Relaxed surfaces of BeGa2O4 (Pnma)

Miller indices refer to the conventional cell with roughly a = 9.8 Å, b = 5.7 Å, c = 4.5 Å. A slab's termination, or an adsorbate's site, needn't be the most stable one. Unless it was free, the lattice is the bulk crystal's, which may come from another functional.

A (121) slab (20 Be, 40 Ga and 80 O atoms), relaxed in r2SCAN:
140
Lattice="10.7284 0 0 3.8533 10.0449 0 0 0 25.7937" pbc="T T F"
O 4.322 3.582 6.9
O 9.929 1.379 7.194
O 7.212 0.38 7.378
O 4.28 1.04 7.412
Be 3.587 2.453 7.626
O 6.56 7.906 7.714
O 11.68 7.423 7.753
Be 8.618 0.971 7.929
O 9.115 8.305 7.95
Ga 7.65 9.422 7.951
Ga 5.314 4.491 8.06
Be 11.143 6.005 8.082
Ga 5.99 1.527 8.176
Ga 11.26 1.783 8.229
Ga 8.033 6.788 8.225
O 3.818 8.42 8.185
Ga 2.682 6.905 8.265
O 12.423 5.193 8.403
O 7.139 5.06 8.487
O 9.657 5.627 8.487
Be 5.179 7.681 8.512
O 2.304 2.312 8.649
O 4.512 6.077 8.564
Ga 10.867 8.902 8.601
O 7.972 2.286 8.84
Ga 8.894 3.868 8.997
O 5.338 3.009 9.212
O 10.626 3.19 9.408
O 12.513 9.886 9.425
O 6.076 0.404 9.734
O 7.29 9.75 9.762
O 0.556 0.729 9.858
Ga 1.641 4.131 9.96
Ga 14.176 9.09 9.983
Be 7.192 5.381 10.206
O 7.837 6.901 10.167
O 13.368 7.218 10.189
O 5.253 7.88 10.232
O 10.705 7.851 10.419
Ga 2.356 1.174 10.459
Ga 7.717 1.155 10.483
Ga 4.263 6.23 10.54
Be 4.788 0.214 10.573
Ga 9.615 6.267 10.586
Be 10.685 2.101 10.664
O 8.528 4.569 10.735
O 3.343 4.451 10.829
O 5.864 5.157 10.977
O 11.373 5.472 10.964
Be 12.026 7.052 10.957
Ga 5.115 3.244 11.087
O 4.108 1.613 11.232
Ga 6.87 8.312 11.154
O 9.323 1.887 11.418
O 1.341 2.589 11.379
O 6.804 2.507 11.683
O 8.647 9.247 11.851
O 14.142 9.224 11.981
O 6.087 9.941 12.029
O 7.442 0.114 12.209
Ga 8.489 3.447 12.412
Ga 10.346 8.503 12.416
Be 3.361 4.741 12.467
O 3.995 6.314 12.488
O 9.523 6.649 12.498
O 12.066 7.333 12.588
O 6.849 7.275 12.803
Be 4.744 9.733 12.824
Ga 3.853 0.58 12.897
Ga 9.218 0.58 12.897
Ga 5.78 5.602 12.897
Ga 11.144 5.602 12.897
Be 6.815 1.471 12.97
O 4.711 3.93 12.991
O 10.222 3.871 13.206
O 2.036 4.555 13.296
O 7.565 4.89 13.305
Be 8.199 6.463 13.327
Ga 1.214 2.701 13.378
Ga 3.071 7.758 13.382
O 10.993 1.046 13.585
O 5.473 1.263 13.764
O 8.146 1.98 13.813
O 2.913 1.957 13.942
O 4.756 8.697 14.11
O 10.219 8.616 14.414
O 12.965 9.318 14.375
Ga 4.689 2.892 14.64
O 7.452 9.591 14.562
Ga 6.445 7.96 14.707
Be 10.262 4.152 14.837
O 10.916 5.732 14.83
O 5.696 6.047 14.816
O 8.217 6.753 14.964
O 3.032 6.635 15.058
Be 11.603 9.103 15.129
Be 2.919 0.945 15.22
Ga 1.945 4.937 15.208
Ga 10.718 0.004 15.311
Ga 7.297 4.974 15.254
Ga 9.204 10.03 15.335
O 11.584 3.353 15.375
O 6.307 3.325 15.562
O 8.921 3.986 15.604
O 3.723 4.303 15.627
Be 4.368 5.823 15.588
Ga 8.112 2.114 15.811
Ga 9.918 7.073 15.834
O 7.151 0.43 15.936
O 4.27 1.454 16.032
O 1.631 0.755 16.059
O 9.775 1.318 16.369
O 11.662 8.014 16.385
O 6.222 8.195 16.581
Ga 13.395 7.336 16.796
O 3.588 8.918 16.953
O 9.256 8.892 17.144
Ga 11.422 2.303 17.193
O 7.047 5.127 17.23
Be 6.381 3.523 17.282
O 12.631 5.577 17.307
O 4.421 6.144 17.306
O 9.866 6.011 17.39
Ga 8.878 4.299 17.529
O 7.742 2.784 17.608
Ga 3.526 4.416 17.569
Ga 11.028 9.421 17.565
Ga 5.57 9.677 17.618
Be 11.146 5.199 17.711
Ga 6.246 6.713 17.734
Ga 3.91 1.782 17.842
O 2.445 2.899 17.843
Be 9.818 0.188 17.865
O 10.609 3.781 18.04
O 5 3.298 18.08
Be 7.973 8.751 18.167
O 3.426 0.119 18.382
O 0.494 0.779 18.416
O 12.359 9.825 18.599
O 7.238 7.623 18.894

A (100) slab (8 Be, 16 Ga and 32 O atoms), relaxed in r2SCAN:
56
Lattice="4.5464 0 0 0 5.6938 0 0 0 32.9507" pbc="T T F"
Ga 4.248 1.423 7.526
O 3.468 2.98 7.525
O 3.468 5.561 7.525
Be 4.231 4.27 8.127
O 1.2 4.27 8.382
O 1.172 1.423 8.554
Ga 2.244 2.916 9.145
Ga 2.244 5.625 9.145
O 3.467 4.27 9.773
O 3.311 1.423 9.998
Be 0.321 1.423 10.201
O 1.094 0.14 10.787
O 1.094 2.707 10.787
Ga 0.044 4.27 11.337
Ga 2.336 1.423 11.849
O 3.369 2.97 12.445
O 3.369 5.57 12.445
O 1.018 4.27 13.141
Be 2.592 4.27 13.121
O 1.231 1.423 13.437
Ga 0.017 2.848 14.037
Ga 0.017 5.693 14.037
O 3.346 4.27 14.64
O 3.556 1.423 14.931
Be 1.981 1.423 14.953
O 1.207 0.126 15.629
O 1.207 2.721 15.629
Ga 2.246 4.27 16.23
Ga 4.519 1.423 16.721
O 3.481 2.973 17.322
O 3.481 5.568 17.322
O 1.282 4.27 18.019
Be 4.254 4.27 17.998
O 1.072 1.423 18.311
Ga 2.291 0.001 18.913
Ga 2.291 2.846 18.913
O 3.504 4.27 19.514
Be 0.319 1.423 19.829
O 3.291 1.423 19.81
O 1.096 0.123 20.506
O 1.096 2.723 20.506
Ga 0.063 4.27 21.101
Ga 2.317 1.423 21.614
O 3.368 2.987 22.164
O 3.368 5.554 22.164
Be 2.594 4.27 22.75
O 1.037 4.27 22.953
O 1.194 1.423 23.178
Ga 4.517 0.069 23.806
Ga 4.517 2.778 23.806
O 3.446 4.27 24.396
O 3.473 1.423 24.568
Be 1.958 1.423 24.824
O 1.195 0.133 25.426
O 1.195 2.714 25.426
Ga 1.975 4.27 25.424

A (201) slab (16 Be, 32 Ga and 64 O atoms), relaxed in r2SCAN with the first 44 atoms held:
112
Lattice="5.6938 0 0 0 13.3326 0 0 0 27.3535" pbc="T T F"
O 1.423 1.829 11.243
Be 1.423 10.225 11.618
Be 4.27 0.672 12.034
O 2.974 12.983 12.139
O 5.567 12.983 12.139
O 2.974 6.242 12.219
O 5.567 6.242 12.219
Ga 4.27 11.34 12.296
Ga 0 8.217 12.431
Ga 2.847 8.217 12.431
Ga 1.423 5.093 12.567
O 0.127 10.191 12.644
O 2.72 10.191 12.644
O 0.127 3.45 12.724
O 2.72 3.45 12.724
Be 1.423 2.429 12.829
Be 4.27 6.208 13.245
O 4.27 1.272 13.62
O 4.27 7.833 13.733
O 1.423 8.185 13.778
Ga 4.27 3.184 13.894
O 1.423 1.341 13.968
Ga 0 0 14.094
Ga 2.847 0 14.094
O 4.27 11.991 14.22
Ga 1.423 10.149 14.294
O 4.27 5.148 14.41
O 1.423 5.5 14.454
O 1.423 12.061 14.568
Be 1.423 7.124 14.943
Be 4.27 10.904 15.359
O 2.974 3.141 15.544
O 5.567 3.141 15.544
O 2.974 9.882 15.464
O 5.567 9.882 15.464
Ga 4.27 8.24 15.621
Ga 0 5.116 15.756
Ga 2.847 5.116 15.756
Ga 1.423 1.992 15.892
O 0.127 0.349 16.049
O 2.72 0.349 16.049
O 0.127 7.091 15.969
O 2.72 7.091 15.969
Be 1.423 12.661 16.154
O 4.27 7.476 6.942
O 1.423 1.247 7.058
O 1.423 7.351 7.259
O 4.27 4.944 7.514
Ga 2.882 6.218 7.514
Ga 5.659 6.218 7.514
Ga 4.27 9.189 7.575
O 4.27 11.05 7.639
Ga 1.423 2.823 7.843
O 1.423 4.774 7.835
O 1.423 11.735 7.774
Be 1.423 0.032 7.998
Be 4.27 3.83 8.665
O 3.039 2.757 8.842
O 5.501 2.757 8.842
Ga 0.013 11.345 8.939
Ga 2.834 11.345 8.939
O 2.941 9.247 8.952
O 5.6 9.247 8.952
Ga 4.27 1.115 9.145
Ga 1.423 8.117 9.249
O 0.074 13.325 9.228
O 2.773 13.325 9.228
O 0.135 6.485 9.43
O 2.712 6.485 9.43
Be 1.423 5.462 9.479
Be 4.27 9.365 10.012
O 4.27 4.382 10.315
O 4.27 10.951 10.36
O 1.423 11.298 10.427
O 1.423 4.42 10.638
Ga 4.27 6.272 10.609
Ga 2.854 3.119 10.796
Ga 5.687 3.119 10.796
Ga 1.423 13.208 10.907
O 4.27 1.788 10.958
O 4.27 8.242 11.1
O 1.423 8.578 11.14
Be 4.27 3.113 16.533
O 4.27 4.704 17.001
O 4.27 11.522 16.956
Ga 4.27 0.073 17.145
O 1.423 5.058 17.127
O 1.423 11.559 17.217
Ga 2.869 10.21 17.469
Ga 5.671 10.21 17.469
O 4.27 1.982 17.643
O 4.27 8.882 17.581
Ga 1.423 6.993 17.749
O 1.423 2.309 17.896
O 1.423 8.925 17.964
Be 1.423 4.179 18.464
Be 4.27 7.599 18.482
Ga 4.27 5.185 18.849
O 3.029 6.74 18.773
O 5.511 6.74 18.773
O 2.899 0.071 19.029
O 5.642 0.071 19.029
Ga 2.938 2.161 19.033
Ga 5.603 2.161 19.033
Ga 1.423 12.154 19.058
O 0.046 4.003 19.261
O 2.801 4.003 19.261
Be 1.423 9.767 19.356
O 0.176 10.658 19.364
O 2.671 10.658 19.364
Be 4.27 0.222 19.798
O 4.27 1.685 20.32

A (110) slab (12 Be, 24 Ga and 48 O atoms), relaxed in r2SCAN:
84
Lattice="4.5464 0 0 0 11.2915 0 0 0 28.0784" pbc="T T F"
O 3.511 7.412 6.882
O 2.958 1.428 7.023
O 3.406 4.5 7.243
O 3.708 10.444 7.241
Be 4.23 0.647 7.376
Ga 2.42 2.987 7.722
Ga 4.292 8.741 7.753
Ga 2.683 6.152 7.887
Ga 2.209 11.192 8.21
O 0.788 1.141 8.377
O 1.242 4.104 8.634
Be 4.267 4.323 8.631
O 1.233 9.626 8.702
O 1.31 7.069 8.83
O 3.479 2.974 9.387
O 3.556 5.538 9.533
Be 1.966 8.359 9.511
O 3.555 8.445 9.544
O 3.28 0.083 9.772
Ga 4.542 1.627 10.214
Ga 2.256 4.179 10.297
Ga 0.065 6.852 10.449
Ga 4.536 9.862 10.375
O 1.212 8.466 11.011
O 0.984 0.073 11.116
Be 2.562 0.104 11.215
O 1.076 2.874 11.231
O 1.1 5.434 11.259
O 3.339 10.069 11.919
O 3.349 1.327 11.972
Be 0.32 4.124 12.01
O 3.292 4.136 12.006
O 3.503 7.108 12.091
Ga 2.25 8.681 12.682
Ga 0.01 0.025 12.84
Ga 2.316 5.646 12.758
Ga 2.329 2.637 12.97
O 1.101 4.192 13.472
O 1.29 7.136 13.548
Be 4.26 7.157 13.553
O 1.21 9.991 13.717
O 1.231 1.247 13.766
O 3.505 5.834 14.312
O 3.483 8.382 14.362
Be 1.986 11.215 14.525
O 3.563 11.237 14.53
O 3.374 2.889 14.607
Ga 0.056 4.444 15.108
Ga 2.283 7.056 15.238
Ga 0.043 1.436 15.321
Ga 4.523 9.692 15.396
O 1.23 11.265 15.988
O 1.019 2.945 16.072
Be 2.594 2.958 16.068
O 1.076 5.754 16.107
O 1.065 8.304 16.16
O 3.373 1.647 16.82
O 3.349 4.207 16.847
Be 0.289 6.977 16.864
O 3.258 7.009 16.963
O 3.485 9.907 17.068
Ga 2.338 0.229 17.629
Ga 2.263 8.51 17.704
Ga 4.53 2.903 17.781
Ga 2.269 5.454 17.864
O 1.007 6.998 18.306
O 1.283 1.544 18.545
O 1.281 9.928 18.534
Be 4.24 10.014 18.567
O 1.205 4.107 18.692
O 3.583 0.012 19.248
Be 1.994 2.758 19.448
O 3.515 2.977 19.444
O 3.506 8.746 19.377
O 3.061 5.94 19.702
Ga 4.482 7.181 19.869
Ga 0.41 0.929 20.191
Ga 2.019 9.631 20.326
Ga 0.146 4.094 20.356
Be 1.956 6.434 20.702
O 1.133 2.581 20.836
O 1.434 7.929 20.837
O 0.685 5.654 21.056
O 1.238 10.961 21.196
